Relaxed structures from a DFT study of interstitial C at the 1/2⟨110⟩ edge dislocation in Ni (Fm-3m)

They can include metastable forms and reference structures, such as a clean host or a free molecule. Learned potentials proposed many of the starting structures, and made any amorphous part.

The defect in the dipole's cell (CNi744, net moment 475.7 μB), relaxed in RPBE with the first 496 atoms held:
745
Lattice="39.1815 0 0 0.065 24.6281 2.177 0 0 8.7077" pbc="T T T"
Ni 5.108 1.244 0.644
Ni 7.734 1.296 0.631
Ni 10.379 1.299 0.629
Ni 13.014 1.258 0.639
Ni 28.683 6.847 0.636
Ni 23.668 6.92 0.636
Ni 26.174 6.865 0.636
Ni 31.193 6.863 0.636
Ni 33.701 6.915 0.635
Ni 21.172 7.009 0.636
Ni 36.202 7.001 0.634
Ni 18.698 7.128 0.649
Ni 38.684 7.111 0.64
Ni 20.858 0.911 0.698
Ni 36.464 0.9 0.699
Ni 18.248 1.038 0.679
Ni 39.068 1.021 0.682
Ni 2.495 1.144 0.663
Ni 15.633 1.165 0.658
Ni 1.95 7.242 0.672
Ni 16.267 7.271 0.694
Ni 4.35 7.377 0.751
Ni 13.881 7.39 0.792
Ni 6.726 7.414 0.866
Ni 9.112 7.386 0.933
Ni 11.504 7.396 0.901
Ni 17.029 3.124 1.344
Ni 3.725 3.226 1.322
Ni 14.4 3.247 1.309
Ni 6.372 3.305 1.284
Ni 9.052 3.316 1.261
Ni 11.738 3.307 1.273
Ni 22.227 2.881 1.39
Ni 35.106 2.874 1.392
Ni 19.637 2.994 1.37
Ni 37.691 2.981 1.375
Ni 1.107 3.103 1.352
Ni 24.971 8.947 1.364
Ni 32.411 8.943 1.363
Ni 22.498 9.021 1.375
Ni 34.887 9.013 1.372
Ni 20.04 9.131 1.393
Ni 37.35 9.117 1.386
Ni 0.614 9.246 1.412
Ni 17.6 9.268 1.424
Ni 3.046 9.382 1.454
Ni 15.171 9.404 1.471
Ni 5.475 9.473 1.51
Ni 12.743 9.474 1.529
Ni 0.458 15.472 1.48
Ni 17.768 15.489 1.479
Ni 2.919 15.581 1.495
Ni 15.308 15.595 1.495
Ni 5.393 15.655 1.505
Ni 7.874 15.692 1.512
Ni 10.355 15.694 1.513
Ni 12.835 15.663 1.506
Ni 7.901 9.487 1.557
Ni 10.321 9.48 1.565
Ni 7.706 5.32 1.839
Ni 10.4 5.315 1.826
Ni 4.979 5.29 1.928
Ni 13.115 5.297 1.888
Ni 18.449 5.08 2.047
Ni 2.304 5.186 2.016
Ni 15.824 5.208 1.991
Ni 26.131 4.813 2.101
Ni 28.675 4.793 2.104
Ni 31.219 4.811 2.102
Ni 23.583 4.872 2.093
Ni 33.765 4.868 2.095
Ni 21.026 4.964 2.076
Ni 36.318 4.956 2.081
Ni 38.884 5.065 2.058
Ni 21.322 11.14 2.126
Ni 36.073 11.129 2.122
Ni 38.519 11.255 2.146
Ni 6.521 23.87 2.143
Ni 9.123 23.899 2.14
Ni 11.729 23.88 2.143
Ni 18.88 11.273 2.152
Ni 1.777 11.389 2.175
Ni 16.441 11.41 2.183
Ni 4.22 11.498 2.208
Ni 13.998 11.509 2.219
Ni 6.668 11.551 2.242
Ni 1.602 17.592 2.234
Ni 16.632 17.608 2.233
Ni 4.101 17.68 2.233
Ni 6.608 17.737 2.232
Ni 11.627 17.743 2.233
Ni 14.134 17.693 2.233
Ni 9.118 17.758 2.233
Ni 19.539 23.582 2.188
Ni 37.903 23.568 2.189
Ni 1.325 23.69 2.171
Ni 16.931 23.709 2.169
Ni 3.924 23.797 2.155
Ni 14.329 23.814 2.152
Ni 9.111 11.559 2.261
Ni 11.552 11.55 2.251
Ni 1.19 1.083 2.85
Ni 16.941 1.103 2.846
Ni 3.801 1.199 2.83
Ni 14.324 1.217 2.825
Ni 6.419 1.277 2.813
Ni 9.055 1.302 2.806
Ni 11.7 1.285 2.81
Ni 29.938 6.85 2.813
Ni 24.92 6.888 2.813
Ni 27.428 6.852 2.813
Ni 32.447 6.885 2.813
Ni 22.418 6.961 2.812
Ni 34.953 6.954 2.812
Ni 19.931 7.065 2.817
Ni 37.446 7.053 2.812
Ni 0.732 7.174 2.829
Ni 17.476 7.196 2.843
Ni 19.554 0.973 2.865
Ni 37.765 0.959 2.868
Ni 3.156 7.313 2.882
Ni 15.07 7.342 2.914
Ni 0.512 13.399 2.909
Ni 17.709 13.417 2.911
Ni 2.961 13.516 2.931
Ni 15.26 13.531 2.935
Ni 5.305 19.762 2.947
Ni 7.85 19.805 2.942
Ni 10.393 19.809 2.942
Ni 12.938 19.773 2.947
Ni 5.539 7.412 2.986
Ni 12.693 7.405 3.028
Ni 5.42 13.593 2.951
Ni 7.882 13.627 2.967
Ni 10.342 13.628 2.97
Ni 12.802 13.6 2.956
Ni 0.195 19.583 2.977
Ni 18.051 19.599 2.978
Ni 2.755 19.685 2.958
Ni 15.489 19.701 2.958
Ni 7.917 7.398 3.088
Ni 10.31 7.385 3.107
Ni 7.709 3.316 3.446
Ni 10.396 3.313 3.439
Ni 38.988 3.041 3.541
Ni 18.335 3.058 3.535
Ni 2.413 3.166 3.515
Ni 15.718 3.189 3.505
Ni 5.044 3.275 3.48
Ni 13.074 3.287 3.467
Ni 23.733 8.979 3.546
Ni 33.65 8.973 3.544
Ni 23.518 2.835 3.574
Ni 33.817 2.83 3.576
Ni 20.934 2.935 3.558
Ni 36.397 2.925 3.561
Ni 21.267 9.072 3.56
Ni 36.121 9.061 3.555
Ni 18.818 9.197 3.583
Ni 38.576 9.179 3.574
Ni 1.832 9.315 3.608
Ni 16.385 9.34 3.623
Ni 18.992 15.424 3.644
Ni 38.416 15.409 3.645
Ni 3.975 21.765 3.647
Ni 6.55 21.832 3.638
Ni 11.697 21.841 3.638
Ni 14.274 21.78 3.647
Ni 9.123 21.859 3.636
Ni 4.26 9.437 3.658
Ni 13.957 9.45 3.677
Ni 6.689 9.487 3.714
Ni 9.111 9.482 3.743
Ni 11.531 9.481 3.729
Ni 1.686 15.53 3.666
Ni 16.54 15.546 3.665
Ni 4.155 15.623 3.677
Ni 14.072 15.634 3.678
Ni 6.633 15.678 3.686
Ni 9.115 15.697 3.69
Ni 11.595 15.683 3.687
Ni 1.394 21.666 3.663
Ni 16.857 21.684 3.663
Ni 9.055 5.318 4.001
Ni 11.751 5.312 4.023
Ni 6.346 5.315 4.052
Ni 14.48 5.262 4.12
Ni 19.742 5.019 4.241
Ni 37.598 5.008 4.248
Ni 0.997 5.125 4.218
Ni 17.145 5.144 4.201
Ni 3.63 5.245 4.156
Ni 24.858 4.838 4.275
Ni 27.404 4.798 4.28
Ni 29.947 4.797 4.28
Ni 32.491 4.835 4.277
Ni 22.306 4.915 4.263
Ni 35.04 4.909 4.266
Ni 20.1 11.204 4.315
Ni 37.297 11.19 4.31
Ni 0.557 11.322 4.337
Ni 17.661 11.343 4.344
Ni 2.625 23.747 4.339
Ni 5.222 23.839 4.325
Ni 15.63 23.765 4.337
Ni 7.821 23.89 4.318
Ni 10.426 23.895 4.318
Ni 13.029 23.852 4.323
Ni 2.998 11.449 4.368
Ni 5.444 11.532 4.402
Ni 12.774 11.536 4.413
Ni 15.22 11.467 4.377
Ni 7.89 11.559 4.431
Ni 10.331 11.557 4.436
Ni 0.359 17.538 4.409
Ni 2.849 17.64 4.411
Ni 17.874 17.554 4.407
Ni 5.354 17.713 4.409
Ni 12.881 17.723 4.41
Ni 15.385 17.654 4.41
Ni 7.863 17.752 4.409
Ni 10.373 17.755 4.41
Ni 18.234 23.647 4.355
Ni 39.206 23.63 4.357
Ni 18.248 1.038 5.032
Ni 39.068 1.021 5.036
Ni 2.495 1.144 5.017
Ni 5.109 1.244 4.998
Ni 15.633 1.165 5.012
Ni 7.734 1.296 4.985
Ni 10.379 1.299 4.983
Ni 13.014 1.258 4.993
Ni 28.683 6.847 4.99
Ni 23.668 6.92 4.989
Ni 26.174 6.865 4.99
Ni 31.193 6.863 4.99
Ni 33.701 6.915 4.989
Ni 21.172 7.009 4.99
Ni 36.202 7.001 4.988
Ni 18.698 7.128 5.003
Ni 38.684 7.111 4.994
Ni 1.95 7.242 5.026
Ni 16.267 7.271 5.048
Ni 20.858 0.911 5.052
Ni 36.464 0.9 5.053
Ni 4.35 7.376 5.105
Ni 13.881 7.39 5.146
Ni 18.93 13.349 5.075
Ni 38.473 13.333 5.073
Ni 1.735 13.461 5.097
Ni 16.486 13.479 5.1
Ni 4.189 13.56 5.118
Ni 6.651 13.615 5.137
Ni 9.112 13.63 5.148
Ni 11.572 13.618 5.142
Ni 14.032 13.571 5.123
Ni 1.477 19.636 5.143
Ni 4.031 19.727 5.128
Ni 14.212 19.741 5.128
Ni 16.768 19.653 5.144
Ni 6.578 19.788 5.12
Ni 9.122 19.812 5.119
Ni 11.665 19.796 5.121
Ni 6.726 7.414 5.22
Ni 9.112 7.386 5.287
Ni 11.504 7.395 5.255
Ni 6.372 3.305 5.638
Ni 9.051 3.316 5.615
Ni 11.738 3.307 5.626
Ni 22.227 2.881 5.744
Ni 35.106 2.874 5.746
Ni 19.637 2.994 5.724
Ni 37.691 2.981 5.728
Ni 1.107 3.103 5.706
Ni 17.029 3.124 5.698
Ni 3.725 3.226 5.675
Ni 14.4 3.247 5.663
Ni 24.971 8.947 5.717
Ni 32.411 8.943 5.716
Ni 22.498 9.021 5.729
Ni 34.887 9.013 5.726
Ni 20.04 9.131 5.746
Ni 37.35 9.117 5.739
Ni 0.614 9.246 5.765
Ni 17.6 9.268 5.778
Ni 3.046 9.382 5.808
Ni 15.171 9.404 5.825
Ni 0.458 15.472 5.834
Ni 17.768 15.489 5.833
Ni 2.919 15.581 5.849
Ni 15.308 15.595 5.849
Ni 0.1 21.609 5.85
Ni 18.153 21.625 5.85
Ni 2.686 21.719 5.832
Ni 15.564 21.736 5.831
Ni 5.263 21.803 5.819
Ni 12.985 21.815 5.818
Ni 7.837 21.851 5.813
Ni 10.41 21.855 5.814
Ni 5.475 9.473 5.864
Ni 7.901 9.487 5.911
Ni 10.321 9.48 5.919
Ni 12.743 9.474 5.883
Ni 5.393 15.655 5.858
Ni 7.874 15.692 5.866
Ni 10.355 15.694 5.867
Ni 12.835 15.663 5.86
Ni 7.706 5.32 6.193
Ni 10.4 5.315 6.18
Ni 13.115 5.297 6.241
Ni 15.824 5.208 6.345
Ni 4.98 5.29 6.282
Ni 23.583 4.872 6.447
Ni 33.765 4.868 6.449
Ni 21.026 4.964 6.43
Ni 36.318 4.956 6.435
Ni 18.449 5.08 6.401
Ni 38.884 5.065 6.412
Ni 2.304 5.186 6.37
Ni 26.131 4.813 6.455
Ni 28.675 4.793 6.458
Ni 31.219 4.811 6.456
Ni 21.322 11.14 6.479
Ni 36.073 11.129 6.476
Ni 18.88 11.273 6.506
Ni 38.519 11.255 6.5
Ni 1.777 11.389 6.529
Ni 16.441 11.41 6.537
Ni 19.539 23.582 6.542
Ni 37.903 23.568 6.542
Ni 1.325 23.69 6.525
Ni 16.931 23.709 6.523
Ni 3.924 23.797 6.508
Ni 14.329 23.814 6.506
Ni 6.521 23.87 6.497
Ni 9.123 23.899 6.494
Ni 11.729 23.88 6.496
Ni 4.22 11.498 6.562
Ni 13.998 11.509 6.572
Ni 6.668 11.551 6.596
Ni 9.111 11.559 6.614
Ni 11.552 11.55 6.605
Ni 1.602 17.592 6.588
Ni 16.632 17.608 6.587
Ni 4.101 17.68 6.587
Ni 6.608 17.737 6.586
Ni 11.627 17.743 6.587
Ni 14.134 17.693 6.587
Ni 9.118 17.758 6.587
Ni 19.554 0.973 7.219
Ni 37.765 0.959 7.222
Ni 1.19 1.083 7.204
Ni 16.941 1.103 7.2
Ni 3.801 1.199 7.184
Ni 14.324 1.217 7.179
Ni 6.419 1.277 7.167
Ni 9.056 1.302 7.16
Ni 11.699 1.285 7.164
Ni 29.938 6.85 7.167
Ni 24.92 6.888 7.167
Ni 27.428 6.852 7.167
Ni 32.447 6.885 7.167
Ni 22.418 6.961 7.166
Ni 34.953 6.954 7.166
Ni 19.931 7.065 7.171
Ni 37.446 7.053 7.167
Ni 0.732 7.174 7.183
Ni 17.476 7.196 7.197
Ni 3.156 7.313 7.236
Ni 15.07 7.342 7.268
Ni 5.539 7.412 7.34
Ni 0.512 13.399 7.263
Ni 17.709 13.417 7.265
Ni 2.961 13.516 7.285
Ni 15.26 13.531 7.289
Ni 5.42 13.593 7.305
Ni 7.882 13.627 7.321
Ni 10.342 13.628 7.324
Ni 12.802 13.6 7.31
Ni 0.195 19.583 7.331
Ni 18.051 19.599 7.332
Ni 2.755 19.685 7.312
Ni 15.489 19.701 7.312
Ni 5.305 19.762 7.3
Ni 7.85 19.805 7.296
Ni 10.393 19.809 7.296
Ni 12.938 19.773 7.301
Ni 7.917 7.398 7.442
Ni 12.694 7.405 7.382
Ni 10.31 7.385 7.461
Ni 5.044 3.275 7.834
Ni 7.709 3.316 7.8
Ni 10.396 3.314 7.793
Ni 13.074 3.287 7.821
Ni 23.518 2.835 7.928
Ni 33.817 2.83 7.93
Ni 20.934 2.935 7.912
Ni 36.397 2.925 7.915
Ni 38.988 3.041 7.895
Ni 18.335 3.058 7.889
Ni 2.413 3.167 7.869
Ni 15.718 3.19 7.859
Ni 23.733 8.979 7.9
Ni 33.65 8.973 7.898
Ni 21.267 9.072 7.914
Ni 36.121 9.061 7.909
Ni 18.818 9.197 7.937
Ni 38.576 9.179 7.928
Ni 1.832 9.315 7.962
Ni 16.385 9.34 7.977
Ni 4.26 9.437 8.012
Ni 13.957 9.45 8.031
Ni 18.992 15.424 7.998
Ni 38.416 15.409 7.999
Ni 1.686 15.53 8.02
Ni 16.54 15.546 8.019
Ni 4.155 15.623 8.031
Ni 14.072 15.634 8.032
Ni 6.633 15.678 8.04
Ni 9.115 15.697 8.045
Ni 11.595 15.683 8.042
Ni 1.394 21.666 8.017
Ni 16.857 21.684 8.016
Ni 3.975 21.765 8.001
Ni 6.55 21.832 7.992
Ni 11.697 21.841 7.992
Ni 14.274 21.78 8.001
Ni 9.123 21.859 7.99
Ni 6.689 9.487 8.068
Ni 9.111 9.482 8.098
Ni 11.531 9.481 8.083
Ni 6.346 5.315 8.406
Ni 9.054 5.318 8.355
Ni 11.751 5.312 8.377
Ni 3.63 5.245 8.51
Ni 14.48 5.262 8.474
Ni 24.858 4.838 8.629
Ni 27.404 4.798 8.634
Ni 29.947 4.797 8.635
Ni 32.491 4.835 8.631
Ni 22.306 4.915 8.617
Ni 35.04 4.909 8.62
Ni 19.742 5.019 8.595
Ni 37.598 5.008 8.602
Ni 0.997 5.125 8.572
Ni 17.145 5.144 8.556
Ni 20.1 11.204 8.669
Ni 37.297 11.19 8.664
Ni 0.557 11.322 8.691
Ni 17.661 11.343 8.698
Ni 2.998 11.449 8.722
Ni 15.22 11.467 8.731
Ni 18.234 23.647 8.709
Ni 39.206 23.63 8.711
Ni 2.625 23.747 8.694
Ni 5.222 23.839 8.679
Ni 15.63 23.765 8.691
Ni 7.821 23.89 8.672
Ni 10.426 23.895 8.672
Ni 13.029 23.852 8.677
Ni 5.444 11.532 8.757
Ni 12.774 11.536 8.767
Ni 7.89 11.559 8.785
Ni 10.331 11.557 8.79
Ni 0.359 17.538 8.763
Ni 2.85 17.64 8.765
Ni 17.874 17.554 8.761
Ni 5.354 17.713 8.763
Ni 12.881 17.723 8.764
Ni 15.385 17.654 8.764
Ni 7.863 17.752 8.763
Ni 10.373 17.755 8.764
Ni 18.93 13.349 9.429
Ni 38.473 13.333 9.427
Ni 1.735 13.461 9.452
Ni 16.486 13.479 9.454
Ni 4.189 13.56 9.472
Ni 6.651 13.615 9.491
Ni 9.112 13.63 9.502
Ni 11.572 13.618 9.496
Ni 14.032 13.571 9.477
Ni 1.477 19.636 9.497
Ni 4.031 19.727 9.482
Ni 14.212 19.741 9.482
Ni 16.768 19.653 9.498
Ni 6.578 19.788 9.475
Ni 9.121 19.812 9.473
Ni 11.665 19.796 9.475
Ni 0.1 21.609 10.204
Ni 18.153 21.625 10.204
Ni 2.686 21.719 10.186
Ni 15.564 21.736 10.185
Ni 5.263 21.803 10.173
Ni 12.985 21.815 10.173
Ni 7.837 21.851 10.168
Ni 10.41 21.855 10.168
Ni 26.063 0.729 0.715
Ni 28.664 0.701 0.717
Ni 31.264 0.727 0.716
Ni 23.456 0.809 0.713
Ni 33.868 0.803 0.713
Ni 29.954 2.75 1.405
Ni 24.808 2.798 1.401
Ni 27.383 2.751 1.404
Ni 32.527 2.794 1.402
Ni 27.449 8.907 1.359
Ni 29.931 8.905 1.359
Ni 25.064 15.122 1.356
Ni 32.34 15.115 1.36
Ni 22.638 15.218 1.41
Ni 34.767 15.21 1.412
Ni 37.196 15.343 1.454
Ni 20.21 15.356 1.452
Ni 31.115 17.148 2.041
Ni 26.289 17.159 2.032
Ni 28.703 17.181 1.975
Ni 23.773 11.04 2.105
Ni 26.233 10.982 2.089
Ni 28.695 10.962 2.082
Ni 31.157 10.978 2.089
Ni 33.619 11.034 2.104
Ni 23.933 17.225 2.108
Ni 33.472 17.22 2.117
Ni 35.864 17.349 2.194
Ni 21.545 17.357 2.189
Ni 19.108 17.493 2.224
Ni 38.306 17.478 2.226
Ni 27.405 23.298 2.218
Ni 30.047 23.296 2.218
Ni 24.752 23.374 2.223
Ni 32.696 23.369 2.222
Ni 22.145 23.463 2.206
Ni 35.3 23.454 2.205
Ni 27.478 13.031 2.801
Ni 29.92 13.028 2.802
Ni 25.032 13.066 2.821
Ni 32.367 13.06 2.822
Ni 27.362 0.709 2.894
Ni 29.966 0.708 2.894
Ni 24.761 0.762 2.891
Ni 32.566 0.758 2.891
Ni 35.165 0.848 2.883
Ni 22.158 0.856 2.883
Ni 34.813 13.143 2.852
Ni 22.587 13.151 2.853
Ni 20.149 13.28 2.884
Ni 37.253 13.267 2.882
Ni 20.627 19.48 3.01
Ni 36.805 19.467 3.005
Ni 23.256 19.361 3.072
Ni 34.184 19.353 3.063
Ni 25.968 19.29 3.188
Ni 28.722 19.288 3.232
Ni 31.477 19.284 3.177
Ni 26.209 8.922 3.538
Ni 28.69 8.903 3.535
Ni 31.171 8.918 3.538
Ni 26.281 15.104 3.517
Ni 28.701 15.098 3.503
Ni 31.122 15.097 3.521
Ni 28.669 2.744 3.582
Ni 26.096 2.769 3.58
Ni 31.241 2.767 3.581
Ni 23.853 15.162 3.561
Ni 33.552 15.155 3.564
Ni 21.427 15.286 3.61
Ni 35.979 15.276 3.612
Ni 24.68 21.334 3.74
Ni 30.079 21.276 3.75
Ni 32.763 21.328 3.736
Ni 22.052 21.439 3.71
Ni 35.387 21.43 3.708
Ni 19.447 21.565 3.685
Ni 37.988 21.551 3.684
Ni 27.37 21.279 3.751
Ni 27.504 17.202 4.14
Ni 29.901 17.195 4.145
Ni 25.126 17.187 4.233
Ni 32.279 17.178 4.243
Ni 25.003 11.007 4.273
Ni 27.464 10.969 4.261
Ni 29.926 10.966 4.261
Ni 32.389 11.001 4.272
Ni 22.546 11.086 4.292
Ni 34.848 11.077 4.289
Ni 22.749 17.286 4.333
Ni 34.658 17.28 4.34
Ni 20.334 17.427 4.388
Ni 37.077 17.415 4.391
Ni 26.082 23.323 4.393
Ni 28.726 23.296 4.394
Ni 31.369 23.32 4.392
Ni 23.453 23.407 4.392
Ni 33.994 23.401 4.39
Ni 20.841 23.521 4.375
Ni 36.602 23.51 4.374
Ni 26.255 13.044 4.986
Ni 28.699 13.027 4.977
Ni 31.144 13.039 4.987
Ni 23.808 13.102 5.013
Ni 33.592 13.095 5.013
Ni 21.368 13.213 5.046
Ni 36.033 13.202 5.045
Ni 26.06 0.732 5.071
Ni 28.664 0.7 5.071
Ni 31.267 0.729 5.071
Ni 23.46 0.805 5.064
Ni 33.865 0.799 5.064
Ni 21.933 19.418 5.211
Ni 35.503 19.408 5.204
Ni 19.334 19.54 5.168
Ni 38.096 19.526 5.166
Ni 24.599 19.315 5.291
Ni 32.846 19.308 5.279
Ni 27.356 19.285 5.388
Ni 30.089 19.281 5.383
Ni 27.449 8.907 5.713
Ni 29.931 8.905 5.713
Ni 25.065 15.125 5.713
Ni 27.49 15.105 5.678
Ni 29.913 15.101 5.68
Ni 32.339 15.118 5.717
Ni 29.954 2.749 5.759
Ni 24.808 2.798 5.754
Ni 27.383 2.75 5.759
Ni 32.528 2.795 5.756
Ni 22.64 15.219 5.764
Ni 34.765 15.212 5.767
Ni 37.195 15.344 5.808
Ni 20.211 15.356 5.806
Ni 26.019 21.298 5.917
Ni 28.725 21.29 5.931
Ni 31.427 21.293 5.914
Ni 23.366 21.38 5.901
Ni 34.076 21.374 5.898
Ni 20.749 21.501 5.873
Ni 36.689 21.489 5.872
Ni 26.318 17.187 6.347
Ni 28.703 17.201 6.268
Ni 26.232 10.979 6.442
Ni 28.695 10.961 6.435
Ni 31.158 10.975 6.442
Ni 31.088 17.177 6.355
Ni 23.772 11.039 6.458
Ni 33.62 11.032 6.457
Ni 23.945 17.227 6.464
Ni 33.461 17.221 6.473
Ni 35.86 17.349 6.547
Ni 21.55 17.358 6.543
Ni 19.109 17.493 6.578
Ni 38.304 17.478 6.58
Ni 27.399 23.305 6.572
Ni 30.053 23.303 6.571
Ni 24.768 23.359 6.57
Ni 32.681 23.354 6.569
Ni 22.148 23.46 6.559
Ni 35.297 23.452 6.558
Ni 27.364 0.708 7.248
Ni 29.964 0.706 7.248
Ni 24.758 0.767 7.246
Ni 32.568 0.762 7.246
Ni 35.166 0.849 7.236
Ni 22.157 0.857 7.236
Ni 27.474 13.026 7.152
Ni 29.923 13.023 7.152
Ni 25.027 13.058 7.173
Ni 32.372 13.051 7.173
Ni 34.814 13.143 7.206
Ni 22.586 13.152 7.207
Ni 20.149 13.28 7.238
Ni 37.253 13.267 7.236
Ni 23.252 19.362 7.424
Ni 34.188 19.354 7.414
Ni 20.627 19.479 7.362
Ni 36.806 19.467 7.358
Ni 25.912 19.297 7.486
Ni 31.535 19.289 7.476
Ni 28.722 19.313 7.561
Ni 28.701 15.072 7.841
Ni 28.669 2.744 7.936
Ni 26.097 2.769 7.934
Ni 31.24 2.767 7.935
Ni 26.208 8.92 7.892
Ni 28.69 8.901 7.889
Ni 31.172 8.917 7.891
Ni 26.27 15.089 7.863
Ni 31.135 15.081 7.865
Ni 23.851 15.163 7.916
Ni 33.554 15.157 7.919
Ni 21.426 15.286 7.964
Ni 35.98 15.277 7.966
Ni 19.447 21.565 8.038
Ni 37.988 21.551 8.037
Ni 24.681 21.339 8.095
Ni 27.336 21.306 8.101
Ni 30.113 21.302 8.098
Ni 32.762 21.334 8.091
Ni 22.052 21.44 8.064
Ni 35.387 21.431 8.061
Ni 29.924 17.138 8.479
Ni 27.484 17.151 8.475
Ni 25.002 11.004 8.627
Ni 27.463 10.965 8.614
Ni 29.927 10.963 8.614
Ni 32.389 10.998 8.626
Ni 22.546 11.085 8.646
Ni 34.848 11.076 8.643
Ni 25.128 17.194 8.589
Ni 32.278 17.185 8.599
Ni 22.749 17.288 8.686
Ni 34.658 17.282 8.692
Ni 20.334 17.428 8.742
Ni 37.078 17.415 8.745
Ni 28.727 23.288 8.747
Ni 23.453 23.409 8.743
Ni 33.995 23.403 8.742
Ni 20.841 23.521 8.728
Ni 36.602 23.51 8.728
Ni 26.074 23.333 8.755
Ni 31.376 23.33 8.754
C 28.714 18.388 9.216
Ni 26.253 13.039 9.338
Ni 28.699 13.019 9.327
Ni 31.145 13.034 9.339
Ni 23.807 13.101 9.367
Ni 33.592 13.093 9.367
Ni 21.367 13.212 9.4
Ni 36.034 13.202 9.398
Ni 19.332 19.54 9.522
Ni 38.097 19.526 9.519
Ni 32.866 19.314 9.639
Ni 21.927 19.418 9.564
Ni 35.509 19.409 9.558
Ni 24.579 19.321 9.651
Ni 27.187 19.309 9.723
Ni 30.255 19.3 9.712
Ni 27.488 15.083 10.031
Ni 29.915 15.078 10.033
Ni 20.747 21.502 10.227
Ni 36.69 21.49 10.226
Ni 25.987 21.334 10.297
Ni 28.725 21.27 10.278
Ni 31.457 21.327 10.293
Ni 23.358 21.385 10.256
Ni 34.083 21.378 10.253
